Relaxed structures: P42/m PdS(001) on P42/mnm MgTa2O6(100)

2 cells of PdS(001) on 2 of MgTa2O6(100), with [1-10] along [001]; the film is strained by +3.2% and +0.6% in the plane and −1.9% along its normal. The learned potential PET-MAD placed the film on the substrate, for up to three pairs of terminations. DFT then relaxed up to 6 Å on each side of the interface, with the rest of the substrate held and the rest of the film rigid, and the same atoms of each slab alone.

The interface (16 Mg, 96 O, 56 Pd, 56 S and 32 Ta atoms), relaxed in r2SCAN+rVV10:
256
Lattice="0 9.1756 0 -9.4115 0 0 0 0 56" pbc="T T F"
O -6.583 2.908 7.085
O -1.877 2.908 7.085
O -6.588 6.266 7.081
O -1.882 6.266 7.081
O -6.279 0 7.218
O -1.573 0 7.218
Mg -7.057 4.588 8.06
Mg -2.352 4.588 8.06
Ta -6.952 1.528 8.19
Ta -2.246 1.528 8.19
Ta -6.952 7.645 8.187
Ta -2.247 7.645 8.187
O -8.205 9.173 8.805
O -3.499 9.173 8.805
O -8.175 2.949 9.044
O -3.469 2.949 9.044
O -8.171 6.227 9.049
O -3.465 6.227 9.049
O -5.72 1.589 9.599
O -1.014 1.589 9.599
O -5.669 4.588 9.631
O -0.963 4.588 9.631
O -5.719 7.586 9.596
O -1.013 7.586 9.596
Mg -9.374 -0.001 10.475
Mg -4.668 -0.001 10.475
Ta -9.398 3.071 10.507
Ta -4.692 3.071 10.507
Ta -9.397 6.106 10.508
Ta -4.691 6.106 10.508
O -8.469 1.605 11.44
O -3.764 1.605 11.44
O -8.511 4.588 11.396
O -3.806 4.588 11.396
O -8.471 7.571 11.441
O -3.765 7.571 11.441
O -6.128 2.977 11.915
O -1.422 2.977 11.915
O -6.129 6.199 11.915
O -1.423 6.199 11.915
O -6.168 0 11.963
O -1.462 0 11.963
Ta -7.059 1.539 12.86
Ta -2.353 1.539 12.86
Mg -7.059 4.588 12.86
Mg -2.353 4.588 12.86
Ta -7.059 7.637 12.86
Ta -2.353 7.637 12.86
O -7.955 0 13.757
O -3.25 0 13.757
O -8.009 2.984 13.81
O -3.303 2.984 13.81
O -8.009 6.192 13.81
O -3.303 6.192 13.81
O -5.656 1.604 14.263
O -0.95 1.604 14.263
O -5.603 4.588 14.316
O -0.897 4.588 14.316
O -5.656 7.571 14.263
O -0.95 7.571 14.263
Mg -4.706 0 15.213
Mg 0 0 15.213
Ta -4.706 3.049 15.213
Ta 0 3.049 15.213
Ta -4.706 6.127 15.213
Ta 0 6.127 15.213
O -8.515 4.588 16.11
O -3.809 4.588 16.11
O -8.461 1.604 16.163
O -3.756 1.604 16.163
O -8.461 7.571 16.163
O -3.756 7.571 16.163
O -6.108 2.984 16.616
O -1.403 2.984 16.616
O -6.108 6.192 16.616
O -1.403 6.192 16.616
O -6.162 0 16.669
O -1.456 0 16.669
Ta -7.059 1.539 17.566
Ta -2.353 1.539 17.566
Mg -7.059 4.588 17.566
Mg -2.353 4.588 17.566
Ta -7.059 7.637 17.566
Ta -2.353 7.637 17.566
O -7.955 0 18.463
O -3.25 0 18.463
O -8.009 2.984 18.516
O -3.303 2.984 18.516
O -8.009 6.192 18.516
O -3.303 6.192 18.516
O -5.656 1.604 18.968
O -0.95 1.604 18.968
O -5.603 4.588 19.022
O -0.897 4.588 19.022
O -5.656 7.571 18.968
O -0.95 7.571 18.968
Mg -4.706 0 19.919
Mg 0 0 19.919
Ta -4.706 3.049 19.919
Ta 0 3.049 19.919
Ta -4.706 6.127 19.919
Ta 0 6.127 19.919
O -3.757 1.608 20.849
O -8.515 4.588 20.818
O -3.81 4.589 20.809
O -8.464 1.614 20.863
O -8.451 7.548 20.877
O -3.769 7.571 20.852
O -6.108 2.979 21.35
O -1.402 2.985 21.339
O -1.417 6.206 21.345
O -6.095 6.2 21.371
O -6.128 9.167 21.436
O -1.432 9.162 21.429
Ta -2.337 1.512 22.247
Ta -7.047 1.522 22.28
Mg -7.015 4.586 22.334
Mg -2.327 4.593 22.32
Ta -7.037 7.642 22.304
Ta -2.399 7.621 22.303
O -3.345 0.016 23.098
O -3.397 3.013 23.134
O -8.046 9.174 23.101
O -8.11 3 23.189
O -8.101 6.165 23.193
O -3.444 6.178 23.195
O -5.843 1.658 23.767
O -1.154 1.673 23.77
O -5.86 7.529 23.842
O -1.152 7.503 23.769
O -5.805 4.582 23.983
O -1.083 4.591 23.951
Mg -0.129 0.002 24.493
Mg -4.763 0.038 24.615
Ta -9.293 3.049 24.637
Ta -4.578 3.111 24.571
Ta -9.295 6.12 24.629
Ta -4.574 6.192 24.754
O -8.563 4.589 25.538
O -3.782 4.59 25.48
O -3.865 7.671 25.506
O -8.761 1.563 25.575
O -4.091 1.641 25.599
O -8.797 7.615 25.576
Pd -8.213 0 26.999
Pd -2.729 0.878 27.086
Pd -5.51 6.726 27.868
S -3.195 2.781 28.228
S -3.251 5.935 28.296
S -7.835 7.404 28.346
S -7.826 1.704 28.428
Pd -5.498 2.141 28.508
S -0.395 4.471 28.528
Pd -0.99 6.729 28.513
S -6.072 4.493 28.561
S -1.439 9.05 28.621
S -5.035 8.988 28.658
Pd -1.859 3.405 30.046
Pd -7.962 4.481 30.008
Pd -9.23 0.893 30.122
Pd -4.513 5.323 30.148
Pd -3.201 8.988 30.14
Pd -6.605 8.114 30.186
S -0.314 4.416 31.541
S -6.168 4.425 31.569
S -5.006 9.033 31.64
S -1.39 9.034 31.601
Pd -5.57 2.146 31.745
Pd -0.859 6.719 31.711
S -3.237 2.654 31.844
S -7.885 1.616 31.874
S -3.18 6.189 31.859
S -7.964 7.239 31.87
Pd -2.187 1.162 33.363
Pd -8.963 3.098 33.362
Pd -3.219 4.424 33.361
Pd -6.893 5.75 33.363
Pd -4.257 7.686 33.362
Pd -7.925 9.012 33.361
S -7.899 1.612 34.862
S -3.245 2.651 34.862
S -3.194 6.199 34.862
S -7.951 7.238 34.862
Pd -5.572 2.129 34.991
Pd -0.867 6.717 34.991
S -6.112 4.434 35.125
S -0.325 4.415 35.126
S -5.03 9.003 35.126
S -1.406 9.022 35.125
Pd -9.28 0.873 36.604
Pd -1.867 3.389 36.607
Pd -7.923 4.429 36.608
Pd -4.574 5.461 36.604
Pd -6.572 7.977 36.607
Pd -3.217 9.017 36.608
S -6.112 4.438 38.089
S -0.327 4.415 38.088
S -5.033 9.003 38.088
S -1.406 9.026 38.089
Pd -5.575 2.133 38.222
Pd -0.869 6.721 38.222
S -7.901 1.612 38.35
S -3.246 2.65 38.351
S -3.195 6.199 38.35
S -7.952 7.238 38.351
Pd -2.187 1.162 39.852
Pd -8.963 3.098 39.851
Pd -3.219 4.424 39.85
Pd -6.893 5.75 39.852
Pd -4.257 7.686 39.851
Pd -7.925 9.012 39.85
S -7.899 1.612 41.351
S -3.245 2.651 41.351
S -3.194 6.199 41.351
S -7.951 7.238 41.351
Pd -5.572 2.129 41.48
Pd -0.867 6.717 41.48
S -6.112 4.434 41.614
S -0.325 4.415 41.615
S -5.03 9.003 41.615
S -1.406 9.022 41.614
Pd -9.28 0.873 43.093
Pd -1.867 3.389 43.096
Pd -7.923 4.429 43.097
Pd -4.574 5.461 43.093
Pd -6.572 7.977 43.096
Pd -3.217 9.017 43.097
S -6.116 4.422 44.549
S -0.326 4.437 44.52
S -5.022 9.016 44.583
S -1.415 9.001 44.559
Pd -5.59 2.127 44.706
Pd -0.866 6.721 44.683
S -7.916 1.601 44.907
S -3.262 2.664 44.86
S -3.179 6.151 44.854
S -7.969 7.316 44.861
Pd -2.317 1.043 46.327
Pd -8.919 3.273 46.269
Pd -6.985 5.689 46.283
Pd -4.069 7.769 46.339
Pd -3.207 4.401 46.413
Pd -7.914 9.027 46.464
S -3.174 2.589 47.915
S -3.159 6.203 47.912
S -7.878 7.196 47.901
S -5.998 4.426 48.011
Pd -0.82 6.769 48.007
Pd -5.501 1.95 48.06
S -0.308 4.414 48.126
S -1.564 8.989 48.175
S -4.734 8.925 48.257
S -7.812 1.155 48.411
Pd -0.713 1.962 48.386
Pd -5.547 6.756 48.436
Pd -7.809 3.407 48.81

The strained slab of P42/m PdS(001) alone (56 Pd and 56 S atoms), relaxed in r2SCAN+rVV10:
112
Lattice="0 9.1756 0 -9.4115 0 0 0 0 34.56" pbc="T T F"
Pd -6.823 9.173 6.773
Pd -0.947 2.193 6.993
Pd -5.397 6.916 7.046
S -4.515 9.157 7.026
S -3.139 2.992 7.232
S -3.208 6.083 7.296
S -7.894 7.264 7.349
S -7.974 1.784 7.399
Pd -5.417 2.232 7.448
Pd -0.925 6.801 7.443
S -6.033 4.523 7.577
S -0.362 4.499 7.596
S -1.354 9.126 7.591
Pd -3.211 9.064 9.003
Pd -1.941 3.611 9.149
Pd -7.895 4.462 9.065
Pd -4.465 5.355 9.149
Pd -9.202 0.824 9.177
Pd -6.727 7.955 9.213
S -5.024 8.981 10.512
S -6.116 4.427 10.591
S -0.279 4.447 10.599
S -1.455 9.023 10.582
Pd -5.571 2.116 10.713
Pd -0.868 6.734 10.755
S -7.877 1.621 10.896
S -3.256 2.661 10.865
S -3.169 6.21 10.895
S -7.989 7.239 10.945
Pd -2.185 1.171 12.381
Pd -8.961 3.107 12.38
Pd -3.217 4.434 12.379
Pd -6.891 5.759 12.381
Pd -4.255 7.695 12.38
Pd -7.923 9.022 12.379
S -7.898 1.621 13.88
S -3.243 2.66 13.88
S -3.192 6.209 13.88
S -7.949 7.248 13.88
Pd -5.57 2.139 14.009
Pd -0.865 6.726 14.009
S -6.11 4.444 14.143
S -0.323 4.425 14.144
S -5.029 9.012 14.144
S -1.404 9.031 14.143
Pd -9.278 0.882 15.622
Pd -1.865 3.398 15.625
Pd -7.921 4.439 15.626
Pd -4.572 5.47 15.622
Pd -6.571 7.986 15.625
Pd -3.215 9.027 15.626
S -6.11 4.448 17.107
S -0.325 4.425 17.106
S -5.031 9.013 17.106
S -1.404 9.036 17.107
Pd -5.573 2.142 17.24
Pd -0.867 6.73 17.24
S -7.899 1.621 17.368
S -3.244 2.66 17.369
S -3.193 6.209 17.368
S -7.95 7.247 17.369
Pd -2.185 1.171 18.87
Pd -8.961 3.107 18.869
Pd -3.217 4.434 18.868
Pd -6.891 5.759 18.87
Pd -4.255 7.695 18.869
Pd -7.923 9.022 18.868
S -7.898 1.621 20.369
S -3.243 2.66 20.369
S -3.192 6.209 20.369
S -7.949 7.248 20.369
Pd -5.57 2.139 20.498
Pd -0.865 6.726 20.498
S -6.11 4.444 20.632
S -0.323 4.425 20.633
S -5.029 9.012 20.633
S -1.404 9.031 20.632
Pd -9.278 0.882 22.111
Pd -1.865 3.398 22.114
Pd -7.921 4.439 22.115
Pd -4.572 5.47 22.111
Pd -6.571 7.986 22.114
Pd -3.215 9.027 22.115
S -0.324 4.446 23.538
S -6.114 4.431 23.567
S -5.02 9.026 23.602
S -1.413 9.011 23.577
Pd -5.588 2.137 23.724
Pd -0.864 6.731 23.701
S -7.915 1.61 23.925
S -3.26 2.674 23.878
S -3.177 6.16 23.872
S -7.967 7.325 23.879
Pd -2.316 1.052 25.345
Pd -8.917 3.282 25.287
Pd -6.984 5.698 25.301
Pd -3.205 4.411 25.431
Pd -4.067 7.778 25.357
Pd -7.912 9.036 25.482
S -3.172 2.599 26.933
S -3.157 6.213 26.93
S -7.876 7.205 26.919
S -5.996 4.435 27.029
Pd -0.818 6.779 27.024
Pd -5.499 1.959 27.078
S -0.306 4.423 27.144
S -1.562 8.998 27.193
S -4.733 8.934 27.275
S -7.811 1.164 27.429
Pd -0.711 1.971 27.404
Pd -5.545 6.766 27.454
Pd -7.807 3.417 27.828
